Relaxed structures from a DFT study of interstitial O near the interface of amorphous Al2O3 on amorphous InGaZnO4

They can include metastable forms and reference structures, such as a clean host or a free molecule. Learned potentials proposed many of the starting structures, and made any amorphous part.

A periodic cell (Al52Ga20In20O159Zn20, charge +1, net moment 1 μB), relaxed in r2SCAN:
271
Lattice="11 0 0 0 11 0 0 0 25.6374" pbc="T T T"
O 7.574 9.489 0.229
Ga 8.296 3.761 0.314
O 0.278 9.929 0.251
In 2.574 3.963 0.498
O 5.697 7.198 0.649
Zn 6.951 0.261 0.688
Zn 3.548 0.551 0.686
Ga 5.695 5.314 1.064
O 8.97 5.34 1.084
In 3.577 7.525 1.085
O 1.394 7.733 1.14
In 9.412 9.103 1.053
O 5.857 3.242 1.172
In 10.949 6.157 1.163
O 3.842 5.394 1.331
O 3.091 2.215 1.645
O 9.088 2.673 1.607
Zn 10.991 2.911 1.646
O 3.343 9.834 1.615
O 0.416 0.988 1.749
Zn 1.468 9.655 1.845
O 0.93 4.495 2.18
O 5.832 0.298 2.364
O 9.647 7.556 2.531
O 8.793 10.621 2.458
Ga 5.791 2.131 2.565
O 6.4 5.58 2.848
Zn 8.447 5.834 2.934
Ga 10.367 0.319 3.084
O 4.299 7.725 3.091
Ga 2.845 2.038 3.438
Zn 8.854 2.899 3.501
O 0.399 9.746 3.497
In 4.274 9.905 3.505
O 1.06 6.742 3.714
O 7.154 2.124 3.82
O 4.595 2.709 3.882
Zn 4.979 4.719 3.928
Ga 1.341 4.903 3.968
Ga 10.734 7.998 3.967
In 7.379 10.944 4.124
O 2.918 0.392 4.205
O 9.371 4.573 4.242
O 1.638 3.039 4.347
Zn 2.879 7.145 4.278
In 6.032 7.346 4.274
O 10.109 1.487 4.482
O 6.027 9.414 4.484
O 3.211 5.215 4.559
O 7.932 6.926 4.967
Zn 1.595 10.192 5.034
O 2.961 8.852 5.142
Ga 5.755 2.463 5.466
O 6.175 4.282 5.494
O 8.776 10.089 5.463
Zn 0.133 2.978 5.62
O 10.655 8.152 5.768
O 6.63 0.942 5.947
O 0.86 4.938 5.911
In 8.277 5.025 5.927
O 5.058 6.856 6.111
In 2.818 4.084 6.368
In 9.801 0.557 6.474
O 4.191 2.377 6.575
In 8.655 8.264 6.55
Zn 0.284 6.57 6.734
O 0.841 10.763 6.729
In 3.878 8.309 6.945
Zn 2.787 0.958 7.038
O 9.749 2.656 7.002
O 1.535 2.547 7.128
Zn 5.648 5.41 7.314
O 4.169 10.415 7.301
O 9.376 6.344 7.362
O 1.738 7.711 7.637
In 6.368 10.837 7.645
O 7.415 4.431 7.749
O 7.05 8.835 7.787
Ga 0.836 9.337 7.925
O 4.011 4.544 8.045
O 8.454 0.424 8.126
In 8.102 2.566 8.434
Ga 4.452 2.731 8.522
O 6.104 1.88 8.65
In 0.263 3.093 8.707
O 10.148 9.082 8.672
Zn 8.439 5.598 8.964
O 3.351 1.21 9.069
O 4.195 8.344 9.057
O 5.973 6.148 9.215
Ga 3.884 10.25 9.205
O 10.985 1.141 9.386
O 1.976 9.815 9.373
O 9.46 3.92 9.547
Zn 2.248 7.62 9.601
In 6.315 8.186 9.647
O 5.706 10.399 9.818
In 9.429 10.932 9.946
O 1.668 3.884 10.021
Zn 1.669 0.629 10.055
Ga 4.709 5.322 10.244
O 8.306 7.083 10.238
Ga 9.982 7.903 10.157
O 4.597 3.457 10.353
O 0.483 6.92 10.412
Zn 6.185 1.267 10.545
O 8.149 1.587 10.53
O 3.2 6.386 10.741
Ga 2.957 3.057 11.132
O 9.666 9.355 11.316
In 9.13 3.121 11.512
In 1.192 5.292 11.602
O 2.437 1.384 11.652
O 3.407 9.319 11.854
O 5.431 5.905 11.971
Zn 7.476 6.347 11.978
Ga 4.234 7.483 11.962
O 5.921 8.454 11.975
O 10.832 0.643 12.115
O 5.309 1.185 12.224
O 10.937 3.51 12.285
O 8.114 4.616 12.447
Zn 5.036 10.301 12.352
O 2.803 4.181 12.566
O 9.685 0.846 12.745
Ga 1.413 1.263 13.117
Ga 9.779 8.918 13.115
O 8.298 7.742 13.271
Zn 4.365 4.875 13.399
O 0.547 8.268 13.426
Ga 2.329 9.045 13.356
O 3.276 7.286 13.5
O 0.475 5.563 13.588
Ga 5.953 1.988 13.706
O 7.801 2.153 13.826
Ga 6.68 8.431 13.806
O 5.874 3.802 13.985
O 1.67 10.707 13.972
Al 0.02 3.929 14.071
Al 7.742 4.032 14.079
O 6.246 10.181 14.096
O 0.834 2.356 14.381
Al 0.623 6.929 14.616
O 9.53 9.977 14.601
O 9.417 3.746 14.881
In 9.273 1.108 14.98
O 7.465 5.55 15.056
O 3.148 9.154 15.139
O 5.738 7.576 15.243
O 4.136 5.646 15.348
Al 3.654 7.443 15.335
O 5.305 1.428 15.391
O 10.2 7.218 15.598
O 1.964 6.712 15.69
Al 2.019 10.368 15.744
Al 6.162 10.906 15.705
O 3.052 3.356 15.808
Al 5.831 5.673 15.846
O 0.66 4.225 16.017
Al 9.848 8.961 16.049
Al 1.393 2.488 16.127
Al 2.449 5.011 16.078
Al 8.635 6.481 16.059
O 7.799 0.278 16.293
O 2.246 0.976 16.334
Al 4.585 2.741 16.428
O 8.195 8.247 16.356
O 0.478 9.638 16.395
O 10.533 1.865 16.565
Al 9.82 3.584 16.708
O 5.746 4.078 16.785
O 5.516 9.717 16.817
Al 6.527 8.207 16.953
O 8.931 5.137 17.206
O 8.074 2.786 17.264
O 3.945 7.61 17.31
O 6.665 6.376 17.378
Al 7.28 4.307 17.641
O 2.724 10.125 17.683
Al 7.869 1.141 17.842
O 2.497 5.184 17.85
Al 4.18 9.258 17.869
O 4.28 1.929 17.951
O 1.537 2.582 18.074
Al 0.969 9.564 18.119
Al 2.624 1.041 18.175
Al 2.724 6.84 18.365
O 10.32 3.515 18.525
O 1.372 7.926 18.58
O 10.191 9.088 18.604
O 6.452 0.514 18.675
Al 10.873 1.781 18.662
Al 1.157 4.292 18.694
O 6.749 8.488 18.73
O 0.878 0.205 18.837
O 9.31 0.805 18.795
O 0.122 5.738 18.924
Al 9.456 5.041 19.249
Al 7.205 6.776 19.169
O 7.473 4.724 19.349
Al 10.693 7.428 19.307
O 8.942 6.824 19.351
Al 5.094 1.496 19.502
O 4.54 9.318 19.646
Al 9.464 10.29 19.691
Al 6.365 9.948 19.82
O 3.324 0.86 19.907
O 3.454 6.715 19.971
O 1.888 4.231 20.375
O 5.944 6.372 20.355
O 0.446 1.919 20.457
O 5.983 2.785 20.467
O 7.976 10.172 20.537
Al 0.969 0.201 20.735
Al 6.149 4.608 20.802
Al 4.841 7.743 20.764
O 5.549 0.332 20.906
O 2.044 9.747 20.854
O 9.771 4.701 20.972
O 0.098 7.47 21.034
Al 3.743 10.438 20.978
Al 2.951 5.465 21.098
O 10.436 10.381 21.108
Al 1.297 2.987 21.506
O 6.199 8.759 21.472
O 4.383 4.562 21.653
Al 6.595 1.642 21.834
Al 0.058 5.776 21.847
Al 1.652 8.173 21.794
O 3.61 8.267 22.013
O 1.829 6.285 22.184
Al 7.581 9.606 22.164
O 8.259 2.336 22.262
O 7.184 4.853 22.309
Al 8.861 4.186 22.41
O 0.999 0.482 22.546
O 2.697 2.451 22.515
O 0.451 3.983 22.657
O 3.856 10.923 22.784
Al 4.146 3.362 22.933
Al 10.603 10.251 22.894
O 6.983 0.099 23.025
O 9.059 9.081 23.01
O 5.607 2.384 23.141
O 9.787 5.935 23.121
Al 2.467 0.855 23.326
O 0.767 8.871 23.291
O 5.022 6.452 23.585
Al 4.146 7.925 23.642
Al 6.575 5.771 23.708
Al 9.28 7.464 23.779
Al 5.344 10.841 23.76
Al 8.704 1.724 23.884
O 9.999 0.539 24.204
O 9.312 3.541 24.212
O 7.577 7.175 24.197
Al 0.096 3.953 24.346
O 5.364 9.133 24.257
O 4.064 3.487 24.696
O 2.833 8.064 24.776
O 2.144 0.543 24.985
Al 5.715 2.65 25.03
Al 1.049 8.41 25.025
O 6.694 4.619 25.093
O 5.197 0.819 25.25
O 7.502 1.959 25.191
O 1 5.169 25.218
O 10.271 7.677 25.24
Al 6.561 8.234 25.207
O 0.588 2.595 25.355
Al 0.441 0.762 25.518

A periodic cell (Al52Ga20In20O159Zn20, charge +2), relaxed in r2SCAN:
271
Lattice="11 0 0 0 11 0 0 0 25.6374" pbc="T T T"
O 7.587 9.482 0.237
Ga 8.292 3.749 0.286
O 0.285 9.918 0.251
In 2.584 3.961 0.491
Zn 6.934 0.239 0.699
Zn 3.551 0.543 0.685
O 5.712 7.181 0.657
Ga 5.699 5.297 1.08
O 8.973 5.32 1.08
In 3.587 7.519 1.088
O 1.402 7.722 1.135
In 9.423 9.103 1.071
O 5.861 3.233 1.18
In 10.957 6.153 1.153
O 3.847 5.388 1.335
O 3.072 2.21 1.631
O 9.098 2.72 1.624
Zn 0.013 2.893 1.644
O 3.358 9.813 1.601
O 0.397 0.973 1.751
Zn 1.481 9.643 1.848
O 0.92 4.493 2.172
O 5.832 0.298 2.368
O 9.639 7.534 2.535
O 8.8 10.613 2.49
Ga 5.815 2.127 2.582
O 6.403 5.559 2.873
Zn 8.444 5.818 2.935
Ga 10.378 0.307 3.117
O 4.318 7.709 3.095
Ga 2.838 2.035 3.427
Zn 8.861 2.873 3.528
O 0.4 9.724 3.492
In 4.307 9.902 3.487
O 1.068 6.749 3.704
O 7.162 2.114 3.848
O 4.589 2.709 3.873
Zn 4.972 4.712 3.947
Ga 1.336 4.905 3.951
Ga 10.726 7.982 3.973
O 2.916 0.371 4.148
O 9.35 4.569 4.238
In 7.403 10.939 4.171
O 1.635 3.038 4.343
Zn 2.886 7.144 4.27
In 6.039 7.334 4.308
O 10.111 1.48 4.509
O 6.056 9.394 4.465
O 3.2 5.215 4.552
O 7.924 6.917 5.033
Zn 1.616 10.18 5.006
O 2.982 8.845 5.131
Ga 5.666 2.428 5.491
O 6.134 4.245 5.549
O 8.792 10.13 5.55
Zn 0.08 2.989 5.595
O 10.635 8.135 5.772
O 6.491 0.879 5.919
O 0.818 4.943 5.873
In 8.296 5.008 5.953
O 5.029 6.84 6.132
In 2.753 4.076 6.346
In 9.826 0.588 6.592
O 4.07 2.348 6.552
In 8.655 8.285 6.612
Zn 0.275 6.561 6.737
O 0.873 10.743 6.703
O 9.63 2.726 6.966
In 3.844 8.297 6.963
Zn 2.666 0.934 7.061
O 1.437 2.57 7.12
Zn 5.613 5.393 7.326
O 4.093 10.399 7.346
O 9.386 6.319 7.39
O 1.718 7.699 7.631
In 6.282 10.827 7.658
O 7.379 4.486 7.774
O 6.986 8.828 7.802
Ga 0.788 9.314 7.903
O 3.947 4.533 8.027
O 8.341 0.44 8.136
In 7.996 2.58 8.44
Ga 4.322 2.714 8.495
O 5.984 1.892 8.575
O 10.077 9.055 8.597
In 0.171 3.108 8.698
Zn 8.456 5.591 8.994
O 10.864 1.053 9.074
O 3.226 1.208 9.083
O 4.136 8.329 9.084
O 5.884 6.124 9.224
Ga 3.79 10.241 9.251
O 1.888 9.791 9.389
O 9.389 3.887 9.578
Zn 2.203 7.629 9.613
In 6.257 8.172 9.648
O 5.604 10.418 9.863
In 9.299 0.005 9.981
Zn 1.471 0.616 9.987
O 1.576 3.873 10.03
Ga 9.945 7.944 10.137
O 8.268 7.104 10.217
O 4.497 3.4 10.341
Ga 4.632 5.271 10.254
O 0.44 6.947 10.401
Zn 5.995 1.353 10.505
O 7.927 1.662 10.486
O 3.143 6.369 10.754
Ga 2.843 2.997 11.125
O 9.678 9.396 11.296
O 2.16 1.366 11.602
In 9.046 3.073 11.565
In 1.184 5.341 11.601
O 10.167 1.17 11.69
O 3.435 9.299 11.821
O 5.394 5.858 11.96
Zn 7.484 6.401 11.975
Ga 4.232 7.456 11.961
O 5.945 8.398 11.969
O 5.23 1.194 12.24
O 10.838 3.716 12.315
Zn 5.078 10.282 12.289
O 8.107 4.673 12.44
O 2.814 4.174 12.53
O 10.429 0.582 12.945
Ga 1.274 1.196 13.149
Ga 9.833 9.012 13.116
O 8.35 7.787 13.257
Zn 4.381 4.813 13.399
O 0.584 8.328 13.44
Ga 2.387 9.063 13.353
O 3.284 7.3 13.507
O 0.588 5.623 13.632
Ga 6.015 1.969 13.667
O 7.9 2.154 13.674
Ga 6.731 8.443 13.812
O 5.932 3.78 13.975
O 1.791 10.721 13.993
Al 0.059 4.011 14.109
Al 7.777 4.071 14.069
O 6.282 10.195 14.063
O 0.983 2.495 14.319
Al 0.677 7.003 14.644
O 9.515 9.949 14.67
In 9.291 1.071 14.908
O 9.434 3.789 14.876
O 7.488 5.573 15.058
O 3.229 9.167 15.144
O 5.771 7.588 15.244
O 4.17 5.651 15.321
Al 3.704 7.456 15.332
O 5.358 1.444 15.362
O 10.252 7.225 15.637
O 2.014 6.75 15.726
Al 6.182 10.907 15.681
O 3.09 3.38 15.818
Al 2.096 10.373 15.755
Al 5.857 5.692 15.851
O 0.684 4.252 16.032
Al 1.427 2.508 16.101
Al 2.48 5.032 16.077
Al 8.682 6.484 16.052
Al 9.886 8.958 16.121
O 7.81 0.316 16.258
O 2.275 0.994 16.326
Al 4.624 2.746 16.407
O 8.223 8.23 16.379
O 0.546 9.632 16.376
O 10.559 1.875 16.482
Al 9.826 3.574 16.698
O 5.775 4.086 16.766
O 5.56 9.727 16.814
Al 6.556 8.206 16.959
O 8.954 5.145 17.213
O 8.098 2.802 17.259
O 3.994 7.618 17.316
O 6.67 6.373 17.395
Al 7.297 4.324 17.638
O 2.769 10.139 17.674
Al 7.895 1.152 17.817
O 4.319 1.932 17.93
O 2.524 5.193 17.852
Al 4.225 9.268 17.866
O 1.555 2.582 18.064
Al 1.015 9.571 18.098
Al 2.661 1.059 18.159
Al 2.756 6.852 18.352
O 10.342 3.508 18.511
O 10.2 9.086 18.531
O 1.397 7.934 18.58
O 6.49 0.523 18.672
Al 10.905 1.78 18.663
Al 1.182 4.29 18.675
O 6.773 8.492 18.736
O 0.907 0.2 18.829
O 9.344 0.8 18.759
O 0.141 5.735 18.925
Al 9.467 5.035 19.239
Al 7.223 6.778 19.173
O 7.493 4.734 19.349
Al 10.714 7.431 19.274
O 8.968 6.83 19.355
Al 5.128 1.509 19.485
O 4.567 9.331 19.647
Al 9.486 10.284 19.658
Al 6.394 9.958 19.816
O 3.354 0.882 19.891
O 3.476 6.722 19.963
O 1.901 4.228 20.364
O 5.965 6.38 20.367
O 0.462 1.909 20.453
O 5.999 2.797 20.462
O 8.008 10.176 20.529
Al 0.994 0.19 20.724
Al 6.165 4.615 20.803
Al 4.86 7.753 20.764
O 5.574 0.344 20.899
O 2.089 9.753 20.852
O 9.782 4.695 20.964
O 0.132 7.465 21.01
Al 3.78 10.471 20.963
Al 2.971 5.461 21.077
O 10.473 10.337 21.075
Al 1.314 2.982 21.498
O 6.215 8.774 21.473
O 4.394 4.564 21.655
Al 6.606 1.651 21.828
Al 0.064 5.757 21.844
Al 1.693 8.185 21.794
O 3.626 8.237 22.022
O 1.83 6.284 22.154
Al 7.604 9.612 22.158
O 8.272 2.329 22.252
O 7.197 4.848 22.312
Al 8.867 4.169 22.402
O 1.009 0.468 22.534
O 2.709 2.442 22.511
O 0.464 3.98 22.648
O 3.877 10.921 22.776
Al 4.156 3.357 22.931
Al 10.618 10.238 22.877
O 7.008 0.103 23.029
O 9.078 9.072 22.997
O 5.621 2.383 23.141
O 9.798 5.94 23.107
Al 2.478 0.842 23.32
O 0.782 8.858 23.281
O 5.035 6.44 23.607
Al 6.59 5.761 23.714
Al 4.164 7.917 23.652
Al 9.289 7.462 23.78
Al 5.363 10.834 23.759
Al 8.699 1.695 23.873
O 10.007 0.522 24.188
O 9.319 3.533 24.199
O 7.59 7.166 24.203
Al 0.104 3.932 24.34
O 5.38 9.126 24.263
O 4.073 3.48 24.694
O 2.842 8.052 24.774
O 2.148 0.528 24.978
Al 5.719 2.642 25.034
Al 1.059 8.403 25.023
O 6.7 4.607 25.097
O 5.207 0.811 25.248
O 7.517 1.954 25.199
O 1.005 5.153 25.209
O 10.277 7.67 25.242
Al 6.576 8.224 25.215
O 0.583 2.575 25.351
Al 0.444 0.745 25.513

A periodic cell (Al52Ga20In20O159Zn20, charge +2), relaxed in r2SCAN:
271
Lattice="11 0 0 0 11 0 0 0 25.6374" pbc="T T T"
O 7.577 9.483 0.23
Ga 8.296 3.745 0.293
O 0.277 9.918 0.252
In 2.58 3.954 0.491
Zn 6.94 0.247 0.696
Zn 3.546 0.539 0.678
O 5.711 7.189 0.671
Ga 5.694 5.301 1.075
O 8.981 5.319 1.077
In 3.582 7.516 1.083
O 1.396 7.722 1.144
In 9.409 9.092 1.06
O 5.853 3.232 1.178
In 10.956 6.149 1.163
O 3.842 5.386 1.336
O 3.083 2.205 1.641
O 9.076 2.687 1.625
Zn 10.984 2.899 1.637
O 3.33 9.819 1.605
O 0.395 0.976 1.748
Zn 1.454 9.639 1.857
O 0.92 4.479 2.184
O 5.814 0.286 2.371
O 9.618 7.545 2.546
O 8.766 10.61 2.477
Ga 5.772 2.12 2.571
O 6.394 5.567 2.873
Zn 8.439 5.812 2.918
Ga 10.344 0.314 3.083
O 4.29 7.711 3.099
Ga 2.826 2.036 3.433
Zn 8.819 2.884 3.517
O 0.366 9.734 3.506
In 4.255 9.895 3.494
O 1.015 6.731 3.725
O 7.122 2.1 3.849
O 4.576 2.706 3.887
Zn 4.954 4.717 3.951
Ga 1.311 4.888 3.967
Ga 10.695 7.991 3.994
In 7.349 10.923 4.146
O 2.894 0.382 4.177
O 9.32 4.567 4.246
Zn 2.84 7.143 4.251
In 6.03 7.342 4.28
O 1.628 3.022 4.373
O 10.077 1.478 4.49
O 5.986 9.409 4.515
O 3.179 5.217 4.562
O 7.914 6.937 5.028
Zn 1.573 10.218 5.023
O 2.92 8.851 5.122
Ga 5.715 2.435 5.481
O 6.139 4.259 5.533
O 8.724 10.058 5.511
Zn 0.1 2.954 5.648
O 10.63 8.135 5.808
O 0.805 4.902 5.891
In 8.246 5.024 5.939
O 6.619 0.937 6
O 5.073 6.85 6.128
In 2.753 4.051 6.347
In 9.722 0.56 6.471
O 4.118 2.337 6.557
In 8.632 8.241 6.627
Zn 0.244 6.516 6.733
O 0.778 10.754 6.727
In 3.873 8.309 6.903
O 9.709 2.637 7.035
Zn 2.704 0.932 7.069
O 1.464 2.524 7.177
Zn 5.609 5.399 7.348
O 4.101 10.407 7.309
O 9.362 6.286 7.408
O 1.742 7.651 7.581
In 6.299 10.839 7.707
O 7.391 4.432 7.77
Ga 0.8 9.25 7.825
O 7.045 8.858 7.886
O 3.95 4.535 8.007
O 8.409 0.453 8.194
In 8.037 2.551 8.438
Ga 4.336 2.738 8.479
O 6.025 1.905 8.633
O 10.113 8.974 8.602
In 0.203 3.039 8.793
Zn 8.436 5.506 9.032
O 4.157 8.307 9.029
O 3.269 1.209 9.104
Ga 3.782 10.208 9.211
O 5.935 6.1 9.259
O 1.891 9.774 9.308
Zn 2.279 7.52 9.516
O 10.836 1.174 9.678
O 9.339 3.739 9.666
In 6.269 8.155 9.692
O 5.548 10.444 9.831
In 9.441 10.698 9.869
O 1.659 3.868 10.015
Zn 1.574 0.524 10.088
Ga 10.036 7.787 10.133
O 8.338 7.03 10.245
O 4.534 3.383 10.345
O 0.539 6.81 10.288
Ga 4.723 5.257 10.35
Zn 5.736 1.421 10.517
O 7.743 1.688 10.776
O 3.229 6.384 10.759
O 7.92 0.331 11.192
Ga 2.866 2.963 11.158
O 9.967 9.249 11.29
In 1.276 5.333 11.616
O 2.171 1.365 11.677
In 9.254 2.878 11.73
O 3.412 9.334 11.813
O 5.929 8.455 11.923
O 5.463 5.898 12.013
Zn 7.562 6.278 11.995
Ga 4.24 7.505 11.971
O 5.111 1.232 12.286
O 10.978 3.741 12.296
Zn 5.07 10.314 12.326
O 8.142 4.527 12.401
O 2.904 4.207 12.495
O 10.149 1.164 12.761
Ga 0.992 1.247 13.064
Ga 9.852 8.896 13.085
O 8.327 7.745 13.202
Ga 2.324 9.111 13.316
Zn 4.378 4.895 13.445
O 0.602 8.248 13.426
O 3.303 7.325 13.509
Ga 5.94 2.022 13.686
O 0.711 5.598 13.665
O 7.792 2.179 13.784
Ga 6.73 8.444 13.776
O 1.537 10.729 13.917
O 5.894 3.836 14
O 6.261 10.186 14.048
Al 0.113 4.01 14.115
Al 7.774 4.048 14.066
O 1.06 2.526 14.325
O 9.523 9.938 14.546
Al 0.701 6.98 14.669
In 9.305 1.064 14.791
O 9.466 3.81 14.838
O 7.494 5.577 15.03
O 3.148 9.228 15.09
O 5.767 7.608 15.216
O 4.161 5.691 15.345
Al 3.693 7.51 15.329
O 5.346 1.449 15.381
O 10.231 7.228 15.591
Al 1.98 10.424 15.664
Al 6.199 10.921 15.66
O 3.105 3.403 15.839
Al 5.862 5.695 15.833
O 2.021 6.785 15.773
Al 8.668 6.486 16.049
Al 9.854 8.978 16.02
Al 1.444 2.516 16.087
O 0.695 4.268 16.066
Al 2.491 5.051 16.092
O 7.848 0.285 16.22
O 2.277 0.992 16.309
O 8.217 8.251 16.338
O 10.56 1.873 16.441
Al 4.627 2.755 16.419
O 0.483 9.66 16.371
Al 9.836 3.564 16.665
O 5.778 4.1 16.772
O 5.553 9.749 16.794
Al 6.548 8.228 16.936
O 8.102 2.794 17.23
O 8.955 5.14 17.197
O 3.999 7.66 17.296
O 6.688 6.399 17.363
Al 7.309 4.307 17.626
O 2.745 10.147 17.687
Al 7.917 1.137 17.773
O 4.316 1.933 17.932
O 2.538 5.207 17.866
Al 4.216 9.309 17.854
Al 2.656 1.047 18.148
O 1.558 2.577 18.059
Al 0.996 9.579 18.087
Al 2.76 6.877 18.329
O 10.341 3.509 18.496
O 1.389 7.938 18.562
O 10.21 9.092 18.583
O 6.504 0.532 18.651
Al 10.907 1.784 18.655
Al 1.185 4.292 18.654
O 6.782 8.507 18.717
O 0.897 0.206 18.833
O 9.346 0.807 18.753
O 0.141 5.736 18.93
Al 7.223 6.789 19.148
Al 9.467 5.031 19.226
O 7.492 4.736 19.334
O 8.969 6.827 19.341
Al 10.713 7.441 19.267
Al 5.135 1.516 19.474
O 4.574 9.345 19.638
Al 9.491 10.3 19.667
Al 6.403 9.971 19.798
O 3.352 0.89 19.89
O 3.478 6.743 19.947
O 5.967 6.39 20.346
O 1.896 4.236 20.354
O 0.46 1.917 20.454
O 5.998 2.807 20.458
O 8.008 10.187 20.529
Al 0.994 0.198 20.723
Al 4.862 7.766 20.749
Al 6.166 4.625 20.789
O 5.582 0.354 20.886
O 2.091 9.76 20.857
O 9.775 4.697 20.958
Al 2.972 5.472 21.05
O 0.133 7.464 21.008
Al 3.782 10.483 20.953
O 10.469 10.355 21.089
Al 1.318 2.99 21.491
O 6.216 8.778 21.47
O 4.393 4.579 21.644
Al 6.602 1.659 21.821
Al 0.063 5.753 21.838
Al 1.698 8.194 21.791
O 3.628 8.231 22.02
O 1.83 6.289 22.137
O 8.269 2.334 22.249
Al 7.603 9.617 22.152
O 7.193 4.855 22.305
Al 8.861 4.169 22.397
O 1.012 0.475 22.538
O 2.71 2.453 22.508
O 0.466 3.987 22.646
O 3.883 10.929 22.769
Al 4.156 3.372 22.924
Al 10.619 10.245 22.88
O 7.005 0.108 23.028
O 9.075 9.075 22.999
O 5.62 2.396 23.136
O 9.799 5.943 23.102
Al 2.483 0.851 23.315
O 0.78 8.86 23.281
O 5.033 6.436 23.628
Al 4.16 7.911 23.65
Al 6.59 5.76 23.714
Al 9.286 7.463 23.776
Al 5.362 10.832 23.757
Al 8.694 1.697 23.869
O 10.005 0.528 24.191
O 9.317 3.535 24.198
O 7.589 7.164 24.206
Al 0.102 3.938 24.337
O 5.37 9.125 24.263
O 4.069 3.483 24.692
O 2.835 8.047 24.774
O 2.147 0.534 24.974
Al 5.717 2.645 25.027
Al 1.053 8.402 25.023
O 6.701 4.607 25.1
O 5.204 0.812 25.247
O 7.511 1.954 25.193
O 1.003 5.154 25.216
O 10.275 7.668 25.242
Al 6.566 8.221 25.211
O 0.583 2.582 25.353
Al 0.442 0.749 25.507
